Relaxed structures: amorphous Hf51Al49 oxide

A learned potential made each cell by melting and quenching, and DFT then relaxed it at 0 K.

A cell of the glass, with its volume free (Al18Hf19O65), relaxed in r2SCAN+rVV10:
102
Lattice="10.6293 0 0 0 10.6293 0 0 0 10.6293" pbc="T T T"
O 10.281 1.807 0.102
O 7.252 0.824 0.525
Hf 0.361 5.528 0.484
Hf 2.959 9.356 0.685
O 8.153 3.071 0.826
O 5.024 4.903 0.801
O 10.309 7.363 0.811
O 2.378 0.655 1.055
Al 1.266 2.154 1.097
O 2.271 5.627 1.073
O 3.77 7.658 1.298
O 9.762 9.765 1.338
Hf 5.633 6.846 1.404
O 4.786 10.185 1.384
Hf 9 1.048 1.7
O 5.441 2.471 1.732
O 2.924 2.956 1.73
O 10.304 4.37 1.898
O 7.271 5.746 1.99
O 1.582 8.828 2.176
Hf 3.954 1.22 2.272
O 0.391 1.331 2.477
Hf 8.477 4.126 2.537
Al 10.376 8.236 2.464
Hf 4.431 4.113 2.781
Hf 2.609 6.799 2.845
O 4.594 6.1 3.002
Al 1.139 10.436 2.979
O 6.281 7.971 3.132
O 7.933 0.142 3.223
O 8.81 7.687 3.248
O 8.757 2.384 3.398
O 0.603 6.75 3.363
Al 7.438 6.512 3.594
O 2.702 0.254 3.717
O 6.053 3.983 3.901
O 2.745 4.829 3.926
O 10.555 9.558 3.947
O 4.069 2.327 4.109
O 8.644 5.299 4.203
O 3.402 7.974 4.319
Hf 7.9 9.176 4.325
Al 8.135 1.393 4.73
Al 5.242 7.895 4.779
Hf 10.123 6.388 5.084
O 6.438 1.454 5.232
O 6.571 6.636 5.17
Al 5.54 2.982 5.27
O 6.126 9.439 5.264
Hf 2.925 1.107 5.542
O 8.732 10.581 5.671
Hf 2.457 4.199 5.78
O 0.414 4.662 5.803
O 9.005 8.013 5.784
O 1.331 2.346 5.885
O 0.892 7.692 5.882
Al 2.711 7.779 5.983
O 8.761 2.509 6.118
Hf 10.416 9.45 6.087
O 1.745 10.191 6.231
Al 10.366 3.114 6.426
O 2.774 6.023 6.406
O 4.505 7.89 6.424
O 4.018 2.82 6.457
O 6.476 4.033 6.551
Al 7.092 5.717 6.623
Al 5.945 10.59 6.644
O 4.158 0.239 6.922
O 8.872 5.543 6.965
Al 7.398 2.704 7.289
O 6.215 1.453 7.622
O 2.535 8.035 7.828
O 6.502 6.732 7.975
O 2.306 4.251 8.062
Al 2.218 6.137 8.104
O 6.201 9.36 8.103
O 0.001 9.742 8.111
Al 4.457 1.826 8.172
O 10.441 2.881 8.197
Hf 2.1 9.994 8.3
Hf 4.682 7.797 8.366
O 2.532 1.435 8.485
Al 9.643 5.883 8.501
Al 1.479 2.841 8.707
Al 7.386 8.076 8.837
O 7.767 2.927 8.983
O 0.711 6.214 8.97
O 9.005 7.425 8.971
O 3.664 6.188 9.196
O 4.719 3.33 9.268
O 3.903 9.389 9.483
O 5.087 1.067 9.764
Al 9.313 3.022 9.816
O 8.041 9.502 9.787
O 9.51 4.781 9.876
Hf 9.96 8.941 10.06
O 1.365 9.36 10.084
Hf 3.427 4.496 10.263
O 6.068 7.884 10.257
Hf 6.068 10.087 10.305
O 1.554 3.444 10.375
Hf 6.302 2.582 10.538
